Relaxed structures from a DFT study of an adlayer of SiCl on Si-terminated TaSi2(10-12)

They can include metastable forms and reference structures, such as a clean host or a free molecule. Learned potentials proposed many of the starting structures, and made any amorphous part.

A slab (ClSi61Ta27), relaxed in rev-vdW-DF2 with the first 45 atoms held:
89
Lattice="14.3049 0 0 -4.6427 10.6756 0 0 0 25" pbc="T T F"
Si 10.787 1.638 6
Si 6.519 2.264 6.038
Si -0.298 5.197 6
Si 9.74 5.822 6.038
Si 2.923 8.755 6
Si -1.344 9.381 6.038
Si 13.721 0.529 6.488
Si 2.636 4.087 6.488
Si 5.857 7.646 6.488
Ta 8.317 0.564 6.88
Si 4.068 1.101 6.86
Ta 11.538 4.123 6.88
Si 7.289 4.66 6.86
Ta 0.454 7.681 6.88
Si 10.509 8.218 6.86
Ta 0.257 3.004 7.31
Ta 3.478 6.563 7.31
Ta 6.698 10.121 7.31
Ta 1.67 0.107 7.74
Ta 4.891 3.665 7.74
Ta 8.112 7.224 7.74
Si 9.069 3.049 7.759
Si -2.015 6.607 7.759
Si 1.205 10.166 7.759
Si 12.182 1.921 8.132
Si 1.098 5.48 8.132
Si 4.319 9.038 8.132
Si 6.761 2.045 8.581
Si 2.493 2.671 8.62
Si 9.981 5.604 8.581
Si 5.714 6.229 8.62
Si -1.103 9.162 8.581
Si 8.935 9.788 8.62
Si 9.695 0.936 9.069
Si -1.389 4.494 9.069
Si 1.831 8.053 9.069
Si 0.042 1.508 9.442
Si 3.263 5.067 9.442
Si 6.483 8.625 9.442
Ta 4.291 0.971 9.461
Ta 7.512 4.53 9.461
Ta 10.733 8.088 9.461
Ta 10.536 3.411 9.891
Ta -0.548 6.97 9.891
Ta 2.672 10.528 9.891
Ta 11.952 0.507 10.317
Si 5.045 3.445 10.313
Ta 0.865 4.069 10.299
Si 8.262 7.013 10.33
Ta 4.074 7.623 10.284
Si -2.812 10.557 10.316
Si 8.182 2.327 10.696
Si 11.42 5.865 10.68
Si 0.317 9.442 10.695
Si 12.773 3.076 11.177
Si 1.692 6.633 11.17
Si 9.169 9.557 11.184
Si 4.908 10.202 11.168
Si 2.698 2.453 11.261
Si 5.93 6.04 11.288
Si 5.651 1.36 11.707
Si 8.873 4.921 11.71
Si -2.182 8.448 11.71
Ta 0.271 1.398 12.031
Ta 3.511 4.964 12.022
Ta 6.701 8.538 12.055
Si 10.392 1.926 12.208
Si -0.673 5.471 12.205
Si 2.535 9.048 12.196
Ta 3.333 0.223 12.393
Ta 6.541 3.785 12.393
Ta 9.813 7.341 12.396
Ta 7.909 0.917 12.837
Ta 11.138 4.473 12.832
Ta 0.061 8.027 12.842
Si 1.124 3.811 12.947
Si 4.304 7.39 12.921
Si 12.186 0.311 12.953
Si 4.156 2.657 13.24
Si -3.693 9.802 13.175
Si 7.389 6.167 13.338
Si 12.747 2.646 13.597
Si 8.877 3.3 13.622
Si 1.672 6.181 13.572
Si -2.173 6.841 13.63
Si 4.881 9.763 13.585
Si 1.006 10.426 13.615
Si 8.208 8.283 14.108
Cl 8.034 8.796 16.11

A slab (Cl4Si64Ta27), relaxed in rev-vdW-DF2 with the first 45 atoms held:
95
Lattice="14.3049 0 0 -4.6427 10.6756 0 0 0 25" pbc="T T F"
Si 10.787 1.638 6
Si 6.519 2.264 6.038
Si -0.298 5.197 6
Si 9.74 5.822 6.038
Si 2.923 8.755 6
Si -1.344 9.381 6.038
Si 13.721 0.529 6.488
Si 2.636 4.087 6.488
Si 5.857 7.646 6.488
Ta 8.317 0.564 6.88
Si 4.068 1.101 6.86
Ta 11.538 4.123 6.88
Si 7.289 4.66 6.86
Ta 0.454 7.681 6.88
Si 10.509 8.218 6.86
Ta 0.257 3.004 7.31
Ta 3.478 6.563 7.31
Ta 6.698 10.121 7.31
Ta 1.67 0.107 7.74
Ta 4.891 3.665 7.74
Ta 8.112 7.224 7.74
Si 9.069 3.049 7.759
Si -2.015 6.607 7.759
Si 1.205 10.166 7.759
Si 12.182 1.921 8.132
Si 1.098 5.48 8.132
Si 4.319 9.038 8.132
Si 6.761 2.045 8.581
Si 2.493 2.671 8.62
Si 9.981 5.604 8.581
Si 5.714 6.229 8.62
Si -1.103 9.162 8.581
Si 8.935 9.788 8.62
Si 9.695 0.936 9.069
Si -1.389 4.494 9.069
Si 1.831 8.053 9.069
Si 0.042 1.508 9.442
Si 3.263 5.067 9.442
Si 6.483 8.625 9.442
Ta 4.291 0.971 9.461
Ta 7.512 4.53 9.461
Ta 10.733 8.088 9.461
Ta 10.536 3.411 9.891
Ta -0.548 6.97 9.891
Ta 2.672 10.528 9.891
Ta 11.945 0.502 10.34
Si 5.053 3.467 10.316
Ta 0.862 4.061 10.335
Si 8.279 7.02 10.311
Ta 4.09 7.615 10.321
Si -2.813 10.569 10.309
Si 8.182 2.32 10.69
Si 11.406 5.876 10.69
Si 0.327 9.419 10.694
Si 2.759 2.467 11.153
Si 12.757 3.08 11.17
Si 5.997 6.048 11.188
Si 1.687 6.627 11.177
Si 9.214 9.598 11.187
Si 4.907 10.179 11.161
Si 5.65 1.323 11.637
Si 8.88 4.872 11.691
Si -2.212 8.434 11.701
Ta 0.304 1.449 12.001
Ta 3.553 4.985 12.038
Ta 6.763 8.564 12.013
Si 10.348 1.934 12.189
Si -0.729 5.5 12.2
Si 2.512 9.061 12.204
Ta 3.247 0.237 12.422
Ta 6.52 3.779 12.434
Ta 9.717 7.337 12.414
Ta 7.897 0.914 12.827
Ta 11.121 4.469 12.83
Ta 0.032 8.014 12.837
Si 12.205 0.392 13.001
Si 1.121 3.948 12.993
Si 4.368 7.52 12.97
Si 4.109 2.665 13.335
Si 7.447 6.226 13.262
Si -3.639 9.78 13.27
Si 12.839 2.725 13.604
Si 1.749 6.266 13.617
Si -2.217 6.866 13.638
Si 5.002 9.866 13.604
Si 0.926 10.405 13.603
Si 8.895 3.325 13.656
Si 5.29 5.525 14.032
Si 8.52 9.1 14.028
Si 1.954 1.915 14.055
Si 6.128 2.005 14.485
Cl 4.753 5.447 16.04
Cl 7.988 8.872 16.028
Cl 1.419 1.733 16.056
Cl 6.442 2.259 16.519

A slab (Cl4Si64Ta27), relaxed in rev-vdW-DF2 with the first 45 atoms held:
95
Lattice="14.3049 0 0 -4.6427 10.6756 0 0 0 25" pbc="T T F"
Si 10.787 1.638 6
Si 6.519 2.264 6.038
Si -0.298 5.197 6
Si 9.74 5.822 6.038
Si 2.923 8.755 6
Si -1.344 9.381 6.038
Si 13.721 0.529 6.488
Si 2.636 4.087 6.488
Si 5.857 7.646 6.488
Ta 8.317 0.564 6.88
Si 4.068 1.101 6.86
Ta 11.538 4.123 6.88
Si 7.289 4.66 6.86
Ta 0.454 7.681 6.88
Si 10.509 8.218 6.86
Ta 0.257 3.004 7.31
Ta 3.478 6.563 7.31
Ta 6.698 10.121 7.31
Ta 1.67 0.107 7.74
Ta 4.891 3.665 7.74
Ta 8.112 7.224 7.74
Si 9.069 3.049 7.759
Si -2.015 6.607 7.759
Si 1.205 10.166 7.759
Si 12.182 1.921 8.132
Si 1.098 5.48 8.132
Si 4.319 9.038 8.132
Si 6.761 2.045 8.581
Si 2.493 2.671 8.62
Si 9.981 5.604 8.581
Si 5.714 6.229 8.62
Si -1.103 9.162 8.581
Si 8.935 9.788 8.62
Si 9.695 0.936 9.069
Si -1.389 4.494 9.069
Si 1.831 8.053 9.069
Si 0.042 1.508 9.442
Si 3.263 5.067 9.442
Si 6.483 8.625 9.442
Ta 4.291 0.971 9.461
Ta 7.512 4.53 9.461
Ta 10.733 8.088 9.461
Ta 10.536 3.411 9.891
Ta -0.548 6.97 9.891
Ta 2.672 10.528 9.891
Ta 11.954 0.512 10.329
Si 5.05 3.444 10.303
Ta 0.878 4.066 10.337
Si 8.256 7.009 10.304
Ta 4.068 7.628 10.29
Si -2.803 10.579 10.333
Si 8.177 2.317 10.694
Si 11.412 5.864 10.696
Si 0.328 9.437 10.686
Si 2.758 2.466 11.175
Si 12.782 3.073 11.178
Si 5.91 6.005 11.199
Si 1.683 6.62 11.162
Si 9.199 9.58 11.165
Si 4.913 10.179 11.153
Si 8.871 4.909 11.64
Si -2.214 8.437 11.644
Si 5.657 1.325 11.715
Ta 0.307 1.413 12.026
Ta 3.515 4.996 11.999
Ta 6.738 8.502 12.065
Si 10.4 1.918 12.201
Si -0.701 5.496 12.206
Si 2.53 9.035 12.19
Ta 6.527 3.788 12.374
Ta 9.698 7.337 12.414
Ta 3.334 0.222 12.452
Ta 7.914 0.905 12.841
Ta 0.043 8.064 12.828
Ta 11.122 4.47 12.85
Si 4.323 7.411 12.941
Si 12.211 0.337 12.99
Si 1.167 3.962 12.985
Si 4.167 2.731 13.212
Si 7.276 6.211 13.273
Si -3.815 9.832 13.378
Si 12.787 2.642 13.622
Si 8.832 3.289 13.562
Si 1.761 6.307 13.609
Si -2.274 6.848 13.636
Si 4.93 9.79 13.576
Si 1.08 10.422 13.656
Si 1.973 1.901 14.022
Si 8.385 8.928 14.084
Si 9.36 5.668 14.47
Si -1.835 9.081 14.501
Cl 1.504 1.869 16.047
Cl 7.854 8.921 16.093
Cl 9.58 5.827 16.525
Cl -1.434 9.341 16.522

A slab (Cl4Si64Ta27), relaxed in rev-vdW-DF2 with the first 45 atoms held:
95
Lattice="14.3049 0 0 -4.6427 10.6756 0 0 0 25" pbc="T T F"
Si 10.787 1.638 6
Si 6.519 2.264 6.038
Si -0.298 5.197 6
Si 9.74 5.822 6.038
Si 2.923 8.755 6
Si -1.344 9.381 6.038
Si 13.721 0.529 6.488
Si 2.636 4.087 6.488
Si 5.857 7.646 6.488
Ta 8.317 0.564 6.88
Si 4.068 1.101 6.86
Ta 11.538 4.123 6.88
Si 7.289 4.66 6.86
Ta 0.454 7.681 6.88
Si 10.509 8.218 6.86
Ta 0.257 3.004 7.31
Ta 3.478 6.563 7.31
Ta 6.698 10.121 7.31
Ta 1.67 0.107 7.74
Ta 4.891 3.665 7.74
Ta 8.112 7.224 7.74
Si 9.069 3.049 7.759
Si -2.015 6.607 7.759
Si 1.205 10.166 7.759
Si 12.182 1.921 8.132
Si 1.098 5.48 8.132
Si 4.319 9.038 8.132
Si 6.761 2.045 8.581
Si 2.493 2.671 8.62
Si 9.981 5.604 8.581
Si 5.714 6.229 8.62
Si -1.103 9.162 8.581
Si 8.935 9.788 8.62
Si 9.695 0.936 9.069
Si -1.389 4.494 9.069
Si 1.831 8.053 9.069
Si 0.042 1.508 9.442
Si 3.263 5.067 9.442
Si 6.483 8.625 9.442
Ta 4.291 0.971 9.461
Ta 7.512 4.53 9.461
Ta 10.733 8.088 9.461
Ta 10.536 3.411 9.891
Ta -0.548 6.97 9.891
Ta 2.672 10.528 9.891
Ta 11.952 0.5 10.338
Si 5.056 3.467 10.301
Ta 0.86 4.059 10.336
Si 8.284 7.017 10.308
Ta 4.087 7.614 10.322
Si -2.806 10.577 10.319
Si 8.181 2.312 10.7
Si 11.4 5.875 10.695
Si 0.322 9.426 10.696
Si 2.759 2.474 11.156
Si 12.758 3.079 11.176
Si 6.002 6.058 11.191
Si 1.683 6.627 11.172
Si 9.227 9.603 11.191
Si 4.913 10.178 11.151
Si 5.676 1.324 11.638
Si 8.85 4.87 11.718
Si -2.21 8.438 11.697
Ta 0.312 1.45 12.015
Ta 3.552 4.999 12.03
Ta 6.772 8.575 12.002
Si 10.339 1.942 12.179
Si -0.732 5.497 12.19
Si 2.518 9.022 12.197
Ta 3.276 0.243 12.438
Ta 9.719 7.34 12.413
Ta 6.446 3.808 12.476
Ta 7.907 0.854 12.824
Ta 11.105 4.461 12.839
Ta 0.029 8.009 12.836
Si 12.195 0.386 12.998
Si 1.132 3.968 12.988
Si 4.378 7.523 12.976
Si 4.162 2.65 13.238
Si 7.442 6.276 13.288
Si -3.621 9.778 13.286
Si 12.828 2.713 13.609
Si 1.761 6.288 13.611
Si -2.226 6.855 13.625
Si 5.039 9.849 13.589
Si 0.978 10.39 13.562
Si 8.866 3.305 13.71
Si 2.005 1.973 14.038
Si 8.53 9.098 14.028
Si 5.313 5.581 14.067
Si 6.763 2.32 14.549
Cl 7.989 8.877 16.027
Cl 1.529 1.796 16.052
Cl 4.71 5.447 16.052
Cl 6.536 2.376 16.599

A slab (Cl4Si64Ta27), relaxed in rev-vdW-DF2 with the first 45 atoms held:
95
Lattice="14.3049 0 0 -4.6427 10.6756 0 0 0 25" pbc="T T F"
Si 10.787 1.638 6
Si 6.519 2.264 6.038
Si -0.298 5.197 6
Si 9.74 5.822 6.038
Si 2.923 8.755 6
Si -1.344 9.381 6.038
Si 13.721 0.529 6.488
Si 2.636 4.087 6.488
Si 5.857 7.646 6.488
Ta 8.317 0.564 6.88
Si 4.068 1.101 6.86
Ta 11.538 4.123 6.88
Si 7.289 4.66 6.86
Ta 0.454 7.681 6.88
Si 10.509 8.218 6.86
Ta 0.257 3.004 7.31
Ta 3.478 6.563 7.31
Ta 6.698 10.121 7.31
Ta 1.67 0.107 7.74
Ta 4.891 3.665 7.74
Ta 8.112 7.224 7.74
Si 9.069 3.049 7.759
Si -2.015 6.607 7.759
Si 1.205 10.166 7.759
Si 12.182 1.921 8.132
Si 1.098 5.48 8.132
Si 4.319 9.038 8.132
Si 6.761 2.045 8.581
Si 2.493 2.671 8.62
Si 9.981 5.604 8.581
Si 5.714 6.229 8.62
Si -1.103 9.162 8.581
Si 8.935 9.788 8.62
Si 9.695 0.936 9.069
Si -1.389 4.494 9.069
Si 1.831 8.053 9.069
Si 0.042 1.508 9.442
Si 3.263 5.067 9.442
Si 6.483 8.625 9.442
Ta 4.291 0.971 9.461
Ta 7.512 4.53 9.461
Ta 10.733 8.088 9.461
Ta 10.536 3.411 9.891
Ta -0.548 6.97 9.891
Ta 2.672 10.528 9.891
Ta 11.932 0.511 10.289
Si 5.06 3.462 10.333
Ta 0.87 4.07 10.329
Si 8.271 7.002 10.302
Ta 4.099 7.624 10.336
Si -2.827 10.568 10.304
Si 8.191 2.319 10.686
Si 11.398 5.875 10.694
Si 0.328 9.422 10.696
Si 2.757 2.464 11.166
Si 12.777 3.062 11.152
Si 5.978 6.025 11.175
Si 1.698 6.631 11.177
Si 9.131 9.563 11.196
Si 4.904 10.178 11.161
Si 5.651 1.32 11.643
Si -2.213 8.467 11.64
Si 8.877 4.883 11.715
Ta 3.529 4.974 12.026
Ta 6.736 8.553 12
Ta 0.296 1.385 12.065
Si 10.394 1.919 12.189
Si -0.685 5.477 12.201
Si 2.52 9.053 12.206
Ta 3.258 0.22 12.414
Ta 9.746 7.347 12.374
Ta 6.553 3.78 12.452
Ta 7.908 0.945 12.828
Ta 11.134 4.464 12.84
Ta 0.038 8.028 12.85
Si 12.186 0.294 12.939
Si 1.126 3.898 12.99
Si 4.385 7.519 12.985
Si 7.391 6.288 13.214
Si -3.811 9.77 13.271
Si 4.059 2.716 13.374
Si 12.793 2.673 13.575
Si 1.706 6.203 13.622
Si -2.254 6.846 13.561
Si 4.983 9.866 13.609
Si 0.949 10.406 13.634
Si 8.943 3.304 13.656
Si 5.199 5.465 14.022
Si 1.951 1.818 14.078
Si 6.035 1.961 14.503
Si -1.733 9.222 14.466
Cl 1.431 1.815 16.089
Cl 4.743 5.441 16.051
Cl 6.433 2.216 16.525
Cl -1.519 9.38 16.522

A slab (Cl6Si66Ta27), relaxed in rev-vdW-DF2 with the first 45 atoms held:
99
Lattice="14.3049 0 0 -4.6427 10.6756 0 0 0 25" pbc="T T F"
Si 10.787 1.638 6
Si 6.519 2.264 6.038
Si -0.298 5.197 6
Si 9.74 5.822 6.038
Si 2.923 8.755 6
Si -1.344 9.381 6.038
Si 13.721 0.529 6.488
Si 2.636 4.087 6.488
Si 5.857 7.646 6.488
Ta 8.317 0.564 6.88
Si 4.068 1.101 6.86
Ta 11.538 4.123 6.88
Si 7.289 4.66 6.86
Ta 0.454 7.681 6.88
Si 10.509 8.218 6.86
Ta 0.257 3.004 7.31
Ta 3.478 6.563 7.31
Ta 6.698 10.121 7.31
Ta 1.67 0.107 7.74
Ta 4.891 3.665 7.74
Ta 8.112 7.224 7.74
Si 9.069 3.049 7.759
Si -2.015 6.607 7.759
Si 1.205 10.166 7.759
Si 12.182 1.921 8.132
Si 1.098 5.48 8.132
Si 4.319 9.038 8.132
Si 6.761 2.045 8.581
Si 2.493 2.671 8.62
Si 9.981 5.604 8.581
Si 5.714 6.229 8.62
Si -1.103 9.162 8.581
Si 8.935 9.788 8.62
Si 9.695 0.936 9.069
Si -1.389 4.494 9.069
Si 1.831 8.053 9.069
Si 0.042 1.508 9.442
Si 3.263 5.067 9.442
Si 6.483 8.625 9.442
Ta 4.291 0.971 9.461
Ta 7.512 4.53 9.461
Ta 10.733 8.088 9.461
Ta 10.536 3.411 9.891
Ta -0.548 6.97 9.891
Ta 2.672 10.528 9.891
Ta 11.95 0.508 10.327
Si 5.047 3.453 10.315
Ta 0.866 4.067 10.327
Si 8.267 7.011 10.315
Ta 4.086 7.625 10.327
Si -2.817 10.57 10.315
Si 8.194 2.307 10.687
Si 11.415 5.865 10.687
Si 0.331 9.424 10.687
Si 2.747 2.458 11.155
Si 12.777 3.063 11.168
Si 5.967 6.016 11.155
Si 1.693 6.622 11.168
Si 9.188 9.575 11.155
Si 4.913 10.18 11.168
Si 5.654 1.321 11.64
Si 8.874 4.879 11.64
Si -2.21 8.438 11.64
Ta 0.311 1.408 12.023
Ta 3.532 4.967 12.023
Ta 6.752 8.525 12.023
Si 10.389 1.937 12.194
Si -0.695 5.495 12.194
Si 2.526 9.054 12.194
Ta 3.282 0.212 12.424
Ta 6.502 3.771 12.424
Ta 9.723 7.329 12.423
Ta 7.914 0.944 12.847
Ta 11.134 4.503 12.847
Ta 0.05 8.062 12.847
Si 12.218 0.373 12.987
Si 1.134 3.932 12.986
Si 4.355 7.49 12.987
Si 4.067 2.677 13.335
Si 7.287 6.235 13.335
Si -3.797 9.794 13.335
Si 12.834 2.703 13.61
Si 8.85 3.301 13.627
Si 1.75 6.261 13.61
Si -2.234 6.86 13.627
Si 4.972 9.821 13.61
Si 0.987 10.418 13.627
Si 1.923 1.857 14.063
Si 5.144 5.416 14.063
Si 8.364 8.974 14.064
Si 6.055 1.98 14.511
Si 9.276 5.538 14.511
Si -1.809 9.097 14.512
Cl 1.404 1.803 16.074
Cl 4.626 5.361 16.074
Cl 7.847 8.918 16.075
Cl 6.424 2.245 16.535
Cl 9.648 5.804 16.535
Cl -1.437 9.364 16.535

A slab (Cl6Si66Ta27), relaxed in rev-vdW-DF2 with the first 45 atoms held:
99
Lattice="14.3049 0 0 -4.6427 10.6756 0 0 0 25" pbc="T T F"
Si 10.787 1.638 6
Si 6.519 2.264 6.038
Si -0.298 5.197 6
Si 9.74 5.822 6.038
Si 2.923 8.755 6
Si -1.344 9.381 6.038
Si 13.721 0.529 6.488
Si 2.636 4.087 6.488
Si 5.857 7.646 6.488
Ta 8.317 0.564 6.88
Si 4.068 1.101 6.86
Ta 11.538 4.123 6.88
Si 7.289 4.66 6.86
Ta 0.454 7.681 6.88
Si 10.509 8.218 6.86
Ta 0.257 3.004 7.31
Ta 3.478 6.563 7.31
Ta 6.698 10.121 7.31
Ta 1.67 0.107 7.74
Ta 4.891 3.665 7.74
Ta 8.112 7.224 7.74
Si 9.069 3.049 7.759
Si -2.015 6.607 7.759
Si 1.205 10.166 7.759
Si 12.182 1.921 8.132
Si 1.098 5.48 8.132
Si 4.319 9.038 8.132
Si 6.761 2.045 8.581
Si 2.493 2.671 8.62
Si 9.981 5.604 8.581
Si 5.714 6.229 8.62
Si -1.103 9.162 8.581
Si 8.935 9.788 8.62
Si 9.695 0.936 9.069
Si -1.389 4.494 9.069
Si 1.831 8.053 9.069
Si 0.042 1.508 9.442
Si 3.263 5.067 9.442
Si 6.483 8.625 9.442
Ta 4.291 0.971 9.461
Ta 7.512 4.53 9.461
Ta 10.733 8.088 9.461
Ta 10.536 3.411 9.891
Ta -0.548 6.97 9.891
Ta 2.672 10.528 9.891
Si 5.04 3.451 10.299
Ta 0.858 4.073 10.3
Si 8.274 7.014 10.326
Ta 4.088 7.635 10.336
Si -2.822 10.558 10.312
Ta 11.952 0.511 10.366
Si 8.182 2.308 10.692
Si 11.418 5.852 10.683
Si 0.32 9.431 10.683
Si 1.706 6.617 11.139
Si 2.699 2.441 11.17
Si 12.769 3.008 11.179
Si 5.96 6.013 11.158
Si 9.19 9.598 11.2
Si 4.897 10.178 11.18
Si 5.65 1.347 11.635
Si -2.185 8.42 11.62
Si 8.854 4.878 11.661
Ta 0.342 1.433 12.008
Ta 6.732 8.51 12.008
Ta 3.51 4.933 12.062
Si 10.34 2.014 12.194
Si -0.655 5.521 12.187
Si 2.516 9.023 12.154
Ta 3.328 0.201 12.388
Ta 6.448 3.772 12.42
Ta 9.744 7.327 12.446
Ta 11.126 4.538 12.846
Ta 0.058 8.071 12.843
Ta 7.885 0.924 12.851
Si 1.146 3.939 12.953
Si 4.339 7.483 13.036
Si 11.716 0.202 13.115
Si 4.024 2.63 13.26
Si -3.679 9.866 13.341
Si 7.27 6.229 13.357
Si -1.111 3.165 13.585
Si 1.827 6.39 13.582
Si 1.023 10.409 13.576
Si 8.786 3.302 13.681
Si -2.229 6.855 13.66
Si 4.894 9.785 13.662
Si 5.146 5.394 14.09
Si 8.366 8.798 14.078
Si 13.635 0.684 14.317
Si 6.088 2.094 14.466
Si 9.27 5.544 14.532
Si -1.763 9.059 14.53
Cl 7.642 8.582 16.03
Cl 4.632 5.363 16.102
Cl -0.407 1.117 16.324
Cl 6.29 2.219 16.522
Cl -1.459 9.532 16.527
Cl 9.696 5.768 16.552

A slab (Cl8Si68Ta27), relaxed in rev-vdW-DF2 with the first 45 atoms held:
103
Lattice="14.3049 0 0 -4.6427 10.6756 0 0 0 25" pbc="T T F"
Si 10.787 1.638 6
Si 6.519 2.264 6.038
Si -0.298 5.197 6
Si 9.74 5.822 6.038
Si 2.923 8.755 6
Si -1.344 9.381 6.038
Si 13.721 0.529 6.488
Si 2.636 4.087 6.488
Si 5.857 7.646 6.488
Ta 8.317 0.564 6.88
Si 4.068 1.101 6.86
Ta 11.538 4.123 6.88
Si 7.289 4.66 6.86
Ta 0.454 7.681 6.88
Si 10.509 8.218 6.86
Ta 0.257 3.004 7.31
Ta 3.478 6.563 7.31
Ta 6.698 10.121 7.31
Ta 1.67 0.107 7.74
Ta 4.891 3.665 7.74
Ta 8.112 7.224 7.74
Si 9.069 3.049 7.759
Si -2.015 6.607 7.759
Si 1.205 10.166 7.759
Si 12.182 1.921 8.132
Si 1.098 5.48 8.132
Si 4.319 9.038 8.132
Si 6.761 2.045 8.581
Si 2.493 2.671 8.62
Si 9.981 5.604 8.581
Si 5.714 6.229 8.62
Si -1.103 9.162 8.581
Si 8.935 9.788 8.62
Si 9.695 0.936 9.069
Si -1.389 4.494 9.069
Si 1.831 8.053 9.069
Si 0.042 1.508 9.442
Si 3.263 5.067 9.442
Si 6.483 8.625 9.442
Ta 4.291 0.971 9.461
Ta 7.512 4.53 9.461
Ta 10.733 8.088 9.461
Ta 10.536 3.411 9.891
Ta -0.548 6.97 9.891
Ta 2.672 10.528 9.891
Si 5.047 3.456 10.305
Ta 0.862 4.074 10.346
Si 8.272 7.026 10.326
Si -2.818 10.562 10.301
Ta 11.946 0.507 10.373
Ta 4.096 7.644 10.357
Si 8.17 2.312 10.672
Si 11.414 5.843 10.716
Si 0.321 9.419 10.686
Si 2.764 2.471 11.146
Si 12.768 3.008 11.115
Si 5.993 6.03 11.167
Si 1.697 6.623 11.153
Si 9.2 9.575 11.16
Si 4.916 10.214 11.216
Si 5.634 1.311 11.647
Si 8.89 4.888 11.642
Si -2.217 8.429 11.642
Ta 0.375 1.412 12.002
Ta 3.559 4.989 12.012
Ta 6.759 8.543 12.029
Si 10.321 1.933 12.062
Si -0.693 5.547 12.154
Si 2.481 9.099 12.174
Ta 3.255 0.208 12.404
Ta 6.469 3.754 12.424
Ta 9.706 7.328 12.468
Ta 0.042 8.049 12.841
Ta 7.892 0.986 12.857
Ta 11.142 4.452 12.907
Si 4.234 7.441 13.028
Si 12.403 0.508 13.083
Si 1.291 3.973 13.062
Si 4.097 2.671 13.316
Si -3.798 9.799 13.341
Si 7.332 6.237 13.375
Si -0.962 3.233 13.451
Si 1.862 6.405 13.605
Si 4.914 9.674 13.617
Si 8.773 3.371 13.665
Si -2.252 6.854 13.654
Si 0.906 10.434 13.664
Si 1.998 1.859 14.081
Si 5.213 5.445 14.075
Si 8.347 9.002 14.088
Si 6.053 1.942 14.539
Si -1.798 9.097 14.518
Si 11.41 2.196 14.632
Si 9.325 5.531 14.593
Si 9.373 1.039 14.973
Cl 1.549 1.769 16.1
Cl 4.589 5.398 16.058
Cl 7.857 8.93 16.101
Cl 12.34 2.3 16.523
Cl -1.398 9.348 16.537
Cl 6.238 2.336 16.56
Cl 9.663 5.788 16.619
Cl 9.105 0.463 16.943

A slab (Cl8Si68Ta27), relaxed in rev-vdW-DF2 with the first 45 atoms held:
103
Lattice="14.3049 0 0 -4.6427 10.6756 0 0 0 25" pbc="T T F"
Si 10.787 1.638 6
Si 6.519 2.264 6.038
Si -0.298 5.197 6
Si 9.74 5.822 6.038
Si 2.923 8.755 6
Si -1.344 9.381 6.038
Si 13.721 0.529 6.488
Si 2.636 4.087 6.488
Si 5.857 7.646 6.488
Ta 8.317 0.564 6.88
Si 4.068 1.101 6.86
Ta 11.538 4.123 6.88
Si 7.289 4.66 6.86
Ta 0.454 7.681 6.88
Si 10.509 8.218 6.86
Ta 0.257 3.004 7.31
Ta 3.478 6.563 7.31
Ta 6.698 10.121 7.31
Ta 1.67 0.107 7.74
Ta 4.891 3.665 7.74
Ta 8.112 7.224 7.74
Si 9.069 3.049 7.759
Si -2.015 6.607 7.759
Si 1.205 10.166 7.759
Si 12.182 1.921 8.132
Si 1.098 5.48 8.132
Si 4.319 9.038 8.132
Si 6.761 2.045 8.581
Si 2.493 2.671 8.62
Si 9.981 5.604 8.581
Si 5.714 6.229 8.62
Si -1.103 9.162 8.581
Si 8.935 9.788 8.62
Si 9.695 0.936 9.069
Si -1.389 4.494 9.069
Si 1.831 8.053 9.069
Si 0.042 1.508 9.442
Si 3.263 5.067 9.442
Si 6.483 8.625 9.442
Ta 4.291 0.971 9.461
Ta 7.512 4.53 9.461
Ta 10.733 8.088 9.461
Ta 10.536 3.411 9.891
Ta -0.548 6.97 9.891
Ta 2.672 10.528 9.891
Ta 11.943 0.485 10.335
Si 5.034 3.45 10.319
Si 8.266 7.013 10.324
Si -2.822 10.564 10.319
Ta 0.865 4.068 10.352
Ta 4.077 7.617 10.376
Si 8.133 2.309 10.691
Si 11.401 5.847 10.707
Si 0.317 9.41 10.683
Si 12.77 3.022 11.149
Si 2.765 2.44 11.164
Si 5.986 6.015 11.176
Si 1.682 6.62 11.204
Si 9.2 9.558 11.169
Si 4.905 10.171 11.171
Si 5.67 1.325 11.64
Si 8.883 4.869 11.656
Si -2.211 8.421 11.661
Si 10.295 1.863 11.853
Ta 0.3 1.367 12.049
Ta 3.528 4.953 12.011
Si -0.726 5.489 12.149
Ta 6.723 8.538 12.076
Si 2.496 9.125 12.051
Ta 3.281 0.176 12.427
Ta 6.474 3.753 12.432
Ta 9.713 7.31 12.44
Ta 7.951 0.941 12.877
Ta 11.126 4.428 12.88
Ta 0.084 8.065 12.899
Si 12.222 0.396 13.023
Si 1.084 3.773 13.02
Si 4.26 7.438 13.075
Si 4.081 2.689 13.384
Si 7.284 6.263 13.407
Si -3.771 9.77 13.375
Si -1.229 2.936 13.601
Si 1.593 5.962 13.623
Si -2.265 6.854 13.647
Si 4.994 9.825 13.63
Si 0.958 10.502 13.66
Si 8.715 3.497 13.78
Si 2.01 1.776 14.103
Si 5.178 5.374 14.088
Si 8.396 8.955 14.088
Si 10.603 1.975 14.203
Si 2.252 8.055 14.439
Si -1.777 9.098 14.546
Si 6.09 2.043 14.554
Si 9.328 5.693 14.58
Cl 1.429 1.74 16.099
Cl 4.634 5.284 16.091
Cl 7.888 8.928 16.1
Cl 10.738 1.737 16.286
Cl 2.636 8.538 16.413
Cl 6.568 2.26 16.559
Cl 9.816 5.937 16.579
Cl -1.363 9.356 16.562
